Relaxed structures: amorphous SiO2/HfO2 with an oxide layer of 75% U and 25% Ac

Each slab has the added oxide between SiO2 below and HfO2 above. Learned potentials melted, quenched and relaxed it. DFT then relaxed only its middle, for up to 12 steps.

A slab (Ac2Hf24O117Si24U6), relaxed in r2SCAN:
173
Lattice="10.5 0 0 0 10.5 0 0 0 30" pbc="T T F"
O 8.124 0.929 5.038
O 9.106 3.44 5.239
O 7.974 6.078 5.182
O 0.269 1.223 5.31
O 7.489 8.835 5.255
O 5.513 0.102 5.351
Si 9.298 1.867 5.676
Si 7.098 10.354 5.7
O 2.879 0.58 5.85
O 4.642 2.486 5.943
Si 7.268 7.373 5.936
Si 8.251 4.642 5.96
O 5.643 7.14 5.975
O 1.047 9.253 6.115
Si 1.318 0.357 6.231
Si 4.408 0.924 6.234
O 6.774 4.021 6.16
O 4.247 4.987 6.197
O 2.831 7.26 6.294
Si 5.257 3.793 6.629
Si 4.265 6.544 6.617
Si 1.547 7.996 7.021
O 7.22 0.104 7.312
O 9.171 1.807 7.296
O 9.016 5.047 7.35
O 0.276 7.023 7.303
O 8.074 7.434 7.369
O 4.71 0.629 7.824
O 1.049 0.831 7.767
Si 9.333 6.546 7.924
O 5.75 8.758 8.128
O 5.366 3.629 8.242
O 4.401 6.579 8.239
Si 10.263 1.562 8.449
O 2.059 8.61 8.428
Si 6.03 10.327 8.365
O 2.837 3.448 8.802
O 0.183 3.059 8.905
Si 5.143 7.681 9.142
Si 4.316 3.553 9.446
O 9.392 6.61 9.546
O 9.752 0.637 9.67
Si 1.499 3.454 9.724
O 6.379 0.062 9.915
Si 2.543 8.725 9.955
O 6.286 7.072 10.087
O 4.132 8.498 10.095
O 4.556 2.285 10.417
O 1.365 4.921 10.354
O 4.398 4.867 10.412
O 2.217 10.194 10.503
O 1.929 7.494 10.777
O 1.652 2.342 10.867
O 9.742 8.784 10.954
Si 9.442 7.194 11.069
Si 9.656 10.402 11.125
Si 1.566 6.087 11.442
Si 1.849 0.885 11.54
Si 6.639 10.408 11.522
O 8.207 0.237 11.741
Si 6.497 7.275 11.684
O 8.066 6.891 11.897
Si 4.497 2.026 12.022
Si 4.347 5.069 12.014
O 0.055 6.402 11.987
O 6.3 8.872 12.042
O 0.364 0.463 12.072
O 5.744 1.023 12.297
O 2.817 5.598 12.434
O 5.455 6.214 12.404
O 3.156 1.198 12.469
O 4.545 3.567 12.677
O 1.872 9.092 13.837
O 7.409 0.121 14.312
O 0.602 4.829 14.325
O 7.229 7.301 14.631
O 4.344 8.548 14.865
O 2.664 2.558 15.035
O 8.274 4.345 14.993
U 9.158 5.922 15.065
O 10.148 7.449 15.063
O 5.764 2.237 15.259
U 2.198 4.463 15.32
O 9.912 1.359 15.43
U 6.263 8.734 15.497
U 2.284 8.795 15.577
U 7.919 1.121 15.773
O 2.432 6.407 15.946
O 2.917 0.327 16.108
O 7.978 9.324 16.434
O 0.692 9.668 16.418
O 5.715 10.448 16.448
O 3.84 4.422 16.534
Hf 1.113 1.347 16.565
U 4.424 1.943 16.558
O 0.925 3.481 16.712
O 5.583 7.132 16.837
O 9.393 5.913 17.061
O 8.191 2.005 17.34
Hf 3.997 6.4 17.531
O 2.831 8.216 17.582
O 3.01 2.19 17.919
O 5.667 2.714 17.912
Ac 9.556 8.348 18.158
O 0.411 1.219 18.34
Ac 9.811 3.632 18.678
O 7.536 7.259 19.12
O 4.405 5.017 19.158
O 1.338 5.199 19.175
O 4.504 7.5 19.3
O 7.789 9.893 19.293
O 4.596 10.086 19.34
O 1.016 9.443 19.375
O 7.713 4.578 19.459
Hf 2.671 3.661 19.588
Hf 2.877 8.916 19.617
Hf 6.012 3.566 19.713
Hf 6.243 8.645 19.728
O 9.386 1.835 20.329
Hf 0.624 0.681 20.45
O 1.401 2.533 20.406
O 4.192 2.654 20.399
O 9.796 7.163 20.383
O 6.499 1.891 20.637
Hf 7.992 6.109 20.771
Hf 8.04 0.568 20.893
Hf 4.628 0.821 20.943
Hf 0.862 6.096 20.942
O 2.571 7.393 20.912
Hf 4.426 6.205 20.966
O 6.199 7.31 21.245
O 2.743 10.356 21.179
O 2.778 4.83 21.358
O 6.004 4.797 21.371
O 9.733 4.853 21.352
O 6.173 9.958 21.407
O 9.717 10.019 21.417
O 0.941 0.728 23.027
O 4.441 0.735 23.024
O 7.941 0.736 23.026
O 0.944 5.978 23.031
O 4.441 5.987 23.028
O 7.94 5.988 23.031
O 0.943 3.452 23.221
O 4.442 3.461 23.224
O 7.945 3.462 23.219
O 0.941 8.702 23.212
O 4.442 8.709 23.226
O 7.94 8.709 23.224
Hf 2.691 4.574 23.514
Hf 6.193 4.578 23.509
Hf 9.695 4.576 23.512
Hf 2.69 9.822 23.505
Hf 6.191 9.826 23.511
Hf 9.692 9.825 23.506
Hf 0.941 1.985 24.612
Hf 4.44 1.987 24.61
Hf 7.942 1.991 24.608
Hf 0.941 7.24 24.61
Hf 4.441 7.238 24.615
Hf 7.941 7.241 24.615
O 2.69 0.693 24.977
O 6.188 0.697 24.98
O 9.69 0.695 24.979
O 2.689 3.134 25.042
O 6.194 3.138 25.034
O 9.692 3.137 25.039
O 2.694 5.945 24.985
O 6.189 5.947 24.983
O 9.692 5.947 24.984
O 2.686 8.387 25.036
O 6.192 8.389 25.043
O 9.695 8.389 25.035

A slab (Ac2Hf24O117Si24U6), relaxed in r2SCAN:
173
Lattice="10.5 0 0 0 10.5 0 0 0 30" pbc="T T F"
O 4.651 5.591 5.044
O 7.371 4.934 5.072
O 1.428 1.684 5.319
O 9.384 2.866 5.314
O 2.756 3.813 5.28
O 6.246 7.569 5.259
O 9.777 0.232 5.584
Si 6.162 5.963 5.561
O 4.251 1.66 5.746
Si 10.389 1.69 5.888
O 6.855 2.518 5.924
Si 8.045 3.649 5.9
Si 3.29 5.213 5.863
O 2.093 6.323 5.875
O 6.211 10.37 5.885
Si 2.782 2.344 5.968
O 8.3 8.687 6.032
O 0.492 8.458 6.222
Si 6.706 8.83 6.205
Si 5.757 1.38 6.359
Si 9.676 9.382 6.467
Si 1.117 7.121 6.914
O 6.214 5.723 7.167
O 8.59 4.231 7.34
O 3.717 4.89 7.393
O 10.267 6.33 7.399
O 10.495 1.789 7.519
O 2.528 2.356 7.587
O 6.161 8.542 7.702
O 5.701 1.542 7.972
O 9.468 9.701 8.038
O 0.676 4.146 8.204
Si 9.78 4.975 8.166
Si 5.046 5.304 8.198
O 2.06 7.514 8.185
Si 1.121 2.605 8.361
O 5.582 4.049 9.046
O 4.69 6.664 8.977
Si 5.485 8.075 9.084
Si 5.936 2.486 9.279
O 9.092 5.372 9.588
O 4.527 9.304 9.562
Si 9.77 9.412 9.56
Si 1.614 7.798 9.723
O 0.852 9.225 9.727
O 1.207 2.107 9.912
O 9.048 8.017 9.935
O 7.381 2.393 10.043
O 4.803 1.901 10.276
O 0.703 6.598 10.305
O 6.443 7.774 10.36
O 9.259 0.073 10.546
Si 9.595 6.607 10.512
O 2.745 7.995 10.811
Si 3.738 9.222 10.991
O 9.703 3.136 11.17
O 3.067 0.145 11.357
Si 0.667 2.508 11.441
Si 8.163 2.722 11.453
O 6.94 9.952 11.633
Si 6.267 8.495 11.803
Si 8.449 10.402 11.944
U 3.721 1.972 11.969
O 1.863 3.482 11.964
O 9.185 6.577 12.062
O 4.735 8.79 12.183
O 7.316 3.786 12.334
O 3.508 6.079 12.257
O 4.45 3.68 12.366
O 0.652 1.274 12.536
O 8.284 1.427 12.482
O 9.106 9.215 12.863
O 6.991 7.659 12.962
O 5.561 1.604 13.12
Si 8.607 7.655 13.151
U 2.755 5.141 13.538
O 1.759 9.63 13.742
O 2.895 1.559 13.786
O 0.988 6.358 13.842
Si 1.446 0.716 13.905
O 9.761 3.914 13.956
U 6.282 3.147 14.075
O 8.974 7.171 14.625
O 4.538 4.261 14.787
O 3.176 7.032 14.883
O 1.999 4.137 14.964
O 7.285 4.444 15.242
U 1.6 8.03 15.19
U 9.781 5.193 15.294
O 0.917 1.027 15.388
O 5.876 2.03 15.683
O 0.124 8.966 15.855
Hf 3.469 3.377 16.366
O 0.804 6.375 16.45
O 10.369 3.888 16.749
O 3.33 1.511 16.835
O 6.564 7.252 16.913
O 2.506 9.193 16.88
O 8.748 5.86 16.984
O 8.201 1.363 17.221
Hf 6.74 5.391 17.201
U 1.632 0.362 17.434
Ac 8.622 8.379 17.427
O 5.112 3.91 17.469
Hf 6.418 2.068 17.663
O 2.581 4.34 17.828
O 0.935 1.989 18.119
Hf 9.414 2.687 18.147
O 7.574 3.625 18.219
Hf 0.913 5.53 18.299
O 10.2 10.153 18.603
O 10.299 7.107 18.866
O 6.083 0.633 18.967
O 5.892 5.759 19.08
O 2.585 0.186 19.3
O 10.042 4.391 19.276
O 2.529 6.312 19.314
Hf 4.045 4.875 19.388
O 4.012 3.04 20.017
O 7.874 8.023 19.977
O 9.439 2.044 20.084
Hf 9.873 0.001 20.527
O 5.219 8.482 20.514
Ac 2.668 8.323 20.702
Hf 6.101 10.24 20.672
Hf 2.78 1.687 20.776
Hf 6.316 6.781 20.759
Hf 9.612 7.057 20.752
O 1.44 3.162 21.012
O 0.201 8.676 20.989
Hf 10.169 3.677 21.155
O 4.524 5.811 21.238
O 7.972 0.088 21.331
O 0.51 5.662 21.346
O 4.377 0.463 21.385
O 1.069 0.558 21.396
O 8.022 5.75 21.363
O 2.708 1.861 22.991
O 6.203 1.859 22.985
O 9.712 1.862 22.983
O 2.709 7.109 22.988
O 6.206 7.11 22.987
O 9.709 7.113 22.985
O 2.707 4.587 23.181
O 6.204 4.589 23.176
O 9.705 4.59 23.178
O 2.709 9.836 23.179
O 6.205 9.838 23.183
O 9.708 9.842 23.179
Hf 0.96 0.458 23.472
Hf 4.456 0.457 23.476
Hf 7.956 0.456 23.47
Hf 0.956 5.707 23.471
Hf 4.455 5.708 23.472
Hf 7.955 5.707 23.471
Hf 2.706 3.123 24.573
Hf 6.204 3.122 24.566
Hf 9.706 3.121 24.566
Hf 2.706 8.372 24.57
Hf 6.206 8.371 24.571
Hf 9.707 8.374 24.567
O 0.956 1.833 24.942
O 4.457 1.834 24.945
O 7.957 1.832 24.936
O 0.957 7.084 24.939
O 4.456 7.082 24.943
O 7.958 7.083 24.939
O 0.954 4.274 24.996
O 4.456 4.275 24.998
O 7.953 4.272 24.992
O 0.957 9.525 24.997
O 4.455 9.524 25.003
O 7.957 9.523 24.996

A slab (Ac2Hf24O117Si24U6), relaxed in r2SCAN:
173
Lattice="10.5 0 0 0 10.5 0 0 0 31" pbc="T T F"
O 0.847 8.879 5.406
O 0.932 1.259 5.622
O 0.265 6.257 5.733
O 2.784 7.264 5.748
Si 1.23 7.497 6.176
O 1.045 3.868 6.327
Si 0.783 10.255 6.257
O 8.918 4.305 6.395
O 5.348 8.243 6.358
O 4.71 5.647 6.486
Si 10.377 4.962 6.64
Si 4.135 7.156 6.605
Si 1.398 2.364 6.751
O 9.794 10.191 6.854
O 8.168 1.87 6.977
O 4.761 0.127 7.143
O 2.973 2.084 7.052
O 6.418 3.913 7.173
O 2.071 10.156 7.276
Si 7.937 3.423 7.35
Si 5.804 9.42 7.426
O 7.31 9.97 7.358
Si 8.584 0.428 7.601
Si 3.33 0.616 7.682
Si 5.347 4.935 7.802
O 1.03 7.616 7.806
O 0.608 2.029 8.132
O 10.328 5.417 8.202
O 3.703 7.353 8.164
O 4.253 4.157 8.711
O 5.888 6.121 8.824
O 8.192 3.64 8.924
O 5.713 8.797 8.93
Si 0.256 6.779 8.971
O 9.165 0.664 9.122
Si 4.938 7.411 9.221
O 3.46 0.611 9.289
Si 10.411 1.617 9.536
O 9.421 7.432 9.59
O 1.201 6.259 10.187
O 2.614 2.963 10.271
Si 3.985 3.834 10.277
O 1.085 0.845 10.402
Si 2.635 1.367 10.436
O 9.98 2.853 10.463
Si 8.588 3.69 10.491
O 4.546 7.502 10.76
O 5.122 2.858 10.875
O 8.76 5.217 10.96
Si 8.87 6.851 11.038
O 3.798 5.088 11.258
O 7.566 2.914 11.507
O 7.584 7.591 11.547
Si 1.064 6.432 11.801
O 3.15 0.979 11.926
Si 3.897 6.573 11.9
Si 6.154 2.258 11.984
O 9.899 9.976 11.974
O 6.105 0.633 12.067
O 10.147 7.178 12.057
O 2.431 7.197 12.203
O 1.022 5.123 12.764
U 0.806 0.31 13.003
O 0.078 1.95 12.955
Ac 7.706 9.428 12.964
O 4.766 6.54 13.249
O 5.574 2.496 13.535
O 2.449 9.71 13.591
U 4.144 0.509 13.734
O 5.112 9.101 13.713
O 8.343 2.353 14.275
Si 0.836 5.278 14.375
Si 5.206 7.602 14.405
O 2.212 1.505 14.542
O 9.95 10.056 14.591
O 9.8 5.758 14.709
O 6.794 7.5 14.73
O 6.972 4.74 14.82
O 1.807 6.448 14.93
O 1.197 3.882 15.053
O 7.449 0.131 15.378
U 7.047 2.704 15.44
O 4.613 0.575 15.495
O 4.161 7.476 15.645
Si 1.595 2.479 15.71
U 8.132 6.017 15.881
Si 2.8 6.74 16.193
O 0.179 1.833 16.318
U 9.09 10.403 16.381
O 9.001 8.398 16.53
O 8.568 3.919 16.605
O 5.795 2.888 16.847
O 2.668 2.547 16.919
O 3.086 5.367 16.94
O 6.741 6.131 17.195
O 1.974 7.824 17.164
O 8.08 1.523 17.566
O 9.223 6.238 17.728
O 0.158 9.971 17.667
Hf 9.895 2.926 17.918
O 0.725 4.281 18.015
U 0.189 7.914 18.318
Ac 2.799 0.375 18.4
Hf 2.699 4.111 18.431
Hf 6.265 2.105 18.783
O 5.681 0.208 18.943
O 1 1.875 19.016
Hf 7.631 6.19 19.09
O 4.201 2.49 19.242
O 7.125 4.168 19.293
O 3.915 5.372 19.413
O 0.8 6.41 19.369
O 9.06 8.158 19.437
O 6.396 7.518 19.743
O 9.281 2.527 19.873
O 3.685 9.148 19.881
O 0.956 9.068 20.16
Hf 5.78 9.281 20.431
O 8.877 5.439 20.537
O 1.897 4.129 20.71
O 6.496 2.244 20.775
O 7.612 9.803 20.941
O 2.523 1.128 21.01
Hf 0.764 2.157 20.952
Hf 8.113 3.554 21
Hf 0.352 5.655 21.214
Hf 4.337 2.069 21.303
Hf 3.761 5.709 21.268
Hf 9.419 9.228 21.268
O 2.087 6.878 21.514
Hf 2.663 8.792 21.46
O 4.926 0.227 21.84
O 10.284 0.498 21.792
O 4.571 7.564 21.775
O 10.138 3.777 21.889
O 4.718 3.987 21.868
O 10.055 7.415 21.916
O 3.499 2.157 23.478
O 8.746 2.155 23.474
O 3.494 5.649 23.48
O 8.743 5.649 23.481
O 3.497 9.148 23.481
O 8.746 9.146 23.479
O 0.772 2.152 23.674
O 6.023 2.15 23.67
O 6.02 5.649 23.677
O 0.769 5.651 23.683
O 0.771 9.148 23.677
O 6.021 9.149 23.674
Hf 4.91 0.401 23.963
Hf 10.16 0.4 23.961
Hf 4.906 3.899 23.962
Hf 10.156 3.9 23.967
Hf 4.907 7.398 23.964
Hf 10.157 7.4 23.97
Hf 2.244 2.151 25.062
Hf 7.494 2.151 25.058
Hf 2.243 5.649 25.066
Hf 7.492 5.649 25.065
Hf 2.243 9.148 25.065
Hf 7.492 9.148 25.062
O 3.537 0.402 25.433
O 8.785 0.402 25.428
O 3.535 3.899 25.436
O 8.785 3.899 25.438
O 3.534 7.399 25.435
O 8.784 7.4 25.44
O 1.097 0.401 25.488
O 6.346 0.402 25.488
O 1.094 3.898 25.494
O 6.344 3.899 25.487
O 1.094 7.402 25.497
O 6.344 7.4 25.49
